Relaxed surfaces of NdSnMg (Pnma)

Miller indices refer to the conventional cell with roughly a = 7.7 Å, b = 4.6 Å, c = 9.1 Å. A slab's termination, or an adsorbate's site, needn't be the most stable one. Unless it was free, the lattice is the bulk crystal's, which may come from another functional.

A (210) slab (12 Mg, 12 Nd and 12 Sn atoms), relaxed in RPBE:
36
Lattice="9.257 0 0 0 12.156 0 0 0 23.198" pbc="T T F"
Sn 3.47 2.866 7.821
Sn 1.158 8.944 7.821
Nd 1.781 5.786 8.162
Nd 2.847 11.864 8.162
Mg 0.542 2.225 8.42
Mg 4.086 8.303 8.42
Mg 5.162 5.263 8.616
Mg 8.724 11.341 8.616
Nd 6.251 1.802 9.143
Nd 7.634 7.88 9.143
Sn 8.185 4.588 9.281
Sn 5.701 10.666 9.281
Sn 1.152 0.406 10.863
Sn 3.476 6.484 10.863
Nd 2.955 3.27 11.064
Nd 1.674 9.348 11.064
Mg 0.55 5.875 11.507
Mg 4.078 11.953 11.507
Mg 8.707 2.684 11.691
Mg 5.179 8.762 11.691
Nd 6.302 5.289 12.134
Nd 7.583 11.367 12.134
Sn 5.781 2.076 12.335
Sn 8.105 8.154 12.335
Sn 1.072 3.971 13.917
Sn 3.556 10.049 13.917
Nd 1.623 0.679 14.055
Nd 3.006 6.757 14.055
Mg 4.095 3.296 14.582
Mg 0.533 9.374 14.582
Mg 5.17 0.256 14.778
Mg 8.715 6.334 14.778
Nd 7.476 2.774 15.036
Nd 6.41 8.852 15.036
Sn 5.787 5.693 15.377
Sn 8.099 11.771 15.377

A (210) slab with H added as an adsorbate (1 H, 12 Mg, 12 Nd and 12 Sn atoms), relaxed in RPBE with the first 20 atoms held:
37
Lattice="9.257 0 0 0 12.156 0 0 0 23.198" pbc="T T F"
Sn 3.47 2.866 6.571
Sn 1.158 8.944 6.571
Nd 1.781 5.786 6.912
Nd 2.847 11.864 6.912
Mg 0.542 2.225 7.17
Mg 4.086 8.303 7.17
Mg 5.162 5.263 7.366
Mg 8.724 11.341 7.366
Nd 6.251 1.802 7.893
Nd 7.634 7.88 7.893
Sn 8.185 4.588 8.031
Sn 5.701 10.666 8.031
Sn 1.152 0.406 9.613
Sn 3.476 6.484 9.613
Nd 2.955 3.27 9.814
Nd 1.674 9.348 9.814
Mg 0.55 5.875 10.257
Mg 4.078 11.953 10.257
Mg 8.707 2.684 10.441
Mg 5.179 8.762 10.441
Nd 6.288 5.279 10.893
Nd 7.597 11.374 10.913
Sn 5.783 2.066 11.093
Sn 8.103 8.146 11.09
Sn 3.548 10.073 12.637
Sn 1.085 3.936 12.659
Nd 1.606 0.664 12.805
Nd 2.962 6.756 12.82
Mg 0.561 9.43 13.184
Mg 4.099 3.278 13.338
Mg 8.686 6.253 13.397
Mg 5.162 0.257 13.533
Nd 7.48 2.745 13.797
Nd 6.295 8.861 13.774
H 0.913 7.562 13.932
Sn 5.785 5.688 14.159
Sn 8.09 11.717 14.183

A (210) slab with H added as an adsorbate (1 H, 12 Mg, 12 Nd and 12 Sn atoms), relaxed in RPBE with the first 20 atoms held:
37
Lattice="9.257 0 0 0 12.156 0 0 0 23.198" pbc="T T F"
Sn 3.47 2.866 6.571
Sn 1.158 8.944 6.571
Nd 1.781 5.786 6.912
Nd 2.847 11.864 6.912
Mg 0.542 2.225 7.17
Mg 4.086 8.303 7.17
Mg 5.162 5.263 7.366
Mg 8.724 11.341 7.366
Nd 6.251 1.802 7.893
Nd 7.634 7.88 7.893
Sn 8.185 4.588 8.031
Sn 5.701 10.666 8.031
Sn 1.152 0.406 9.613
Sn 3.476 6.484 9.613
Nd 2.955 3.27 9.814
Nd 1.674 9.348 9.814
Mg 0.55 5.875 10.257
Mg 4.078 11.953 10.257
Mg 8.707 2.684 10.441
Mg 5.179 8.762 10.441
Nd 6.296 5.282 10.877
Nd 7.583 11.359 10.903
Sn 5.794 2.054 11.084
Sn 8.07 8.134 11.103
Sn 3.539 10.104 12.553
Sn 1.127 3.948 12.671
Nd 1.613 0.638 12.81
Nd 3.113 6.82 12.941
Mg 4.118 3.238 13.329
Mg 0.478 9.337 13.331
Mg 5.181 0.211 13.528
Mg 8.763 6.296 13.512
Nd 7.533 2.687 13.794
Nd 6.233 8.722 13.889
Sn 5.936 5.493 14.085
Sn 8.09 11.69 14.15
H 4.234 7.979 14.477

A (210) slab with CH3 added as an adsorbate (1 C, 3 H, 12 Mg, 12 Nd and 12 Sn atoms), relaxed in RPBE with the first 20 atoms held:
40
Lattice="9.257 0 0 0 12.156 0 0 0 23.198" pbc="T T F"
Sn 3.47 2.866 6.571
Sn 1.158 8.944 6.571
Nd 1.781 5.786 6.912
Nd 2.847 11.864 6.912
Mg 0.542 2.225 7.17
Mg 4.086 8.303 7.17
Mg 5.162 5.263 7.366
Mg 8.724 11.341 7.366
Nd 6.251 1.802 7.893
Nd 7.634 7.88 7.893
Sn 8.185 4.588 8.031
Sn 5.701 10.666 8.031
Sn 1.152 0.406 9.613
Sn 3.476 6.484 9.613
Nd 2.955 3.27 9.814
Nd 1.674 9.348 9.814
Mg 0.55 5.875 10.257
Mg 4.078 11.953 10.257
Mg 8.707 2.684 10.441
Mg 5.179 8.762 10.441
Nd 6.293 5.299 10.915
Nd 7.595 11.363 10.893
Sn 5.772 2.067 11.099
Sn 8.107 8.15 11.089
Sn 1.094 4 12.627
Sn 3.55 10.025 12.66
Nd 1.659 0.678 12.808
Nd 3.029 6.745 12.804
Mg 4.078 3.32 13.197
Mg 0.537 9.365 13.333
Mg 5.173 0.216 13.406
Mg 8.729 6.341 13.526
Nd 7.609 2.793 13.758
Nd 6.411 8.833 13.792
Sn 8.107 11.773 14.148
Sn 5.801 5.651 14.17
C 3.736 1.525 14.851
H 2.74 1.151 15.176
H 3.799 2.512 15.357
H 4.43 0.924 15.478

A (210) slab with CH3 added as an adsorbate (1 C, 3 H, 12 Mg, 12 Nd and 12 Sn atoms), relaxed in RPBE with the first 20 atoms held:
40
Lattice="9.257 0 0 0 12.156 0 0 0 23.198" pbc="T T F"
Sn 3.47 2.866 6.571
Sn 1.158 8.944 6.571
Nd 1.781 5.786 6.912
Nd 2.847 11.864 6.912
Mg 0.542 2.225 7.17
Mg 4.086 8.303 7.17
Mg 5.162 5.263 7.366
Mg 8.724 11.341 7.366
Nd 6.251 1.802 7.893
Nd 7.634 7.88 7.893
Sn 8.185 4.588 8.031
Sn 5.701 10.666 8.031
Sn 1.152 0.406 9.613
Sn 3.476 6.484 9.613
Nd 2.955 3.27 9.814
Nd 1.674 9.348 9.814
Mg 0.55 5.875 10.257
Mg 4.078 11.953 10.257
Mg 8.707 2.684 10.441
Mg 5.179 8.762 10.441
Nd 6.295 5.279 10.84
Nd 7.582 11.359 10.906
Sn 5.794 2.052 11.081
Sn 8.048 8.131 11.093
Sn 3.538 10.114 12.526
Sn 1.155 3.948 12.678
Nd 1.596 0.632 12.812
Nd 3.133 6.859 13.077
Mg 4.118 3.224 13.334
Mg 0.426 9.352 13.286
Mg 5.172 0.214 13.528
Mg 8.781 6.306 13.482
Nd 7.549 2.668 13.78
Nd 6.161 8.704 13.943
Sn 6.005 5.453 14.035
Sn 8.062 11.662 14.17
C 3.896 8.016 15.337
H 2.862 8.423 15.312
H 3.871 7.094 15.946
H 4.424 8.759 15.975
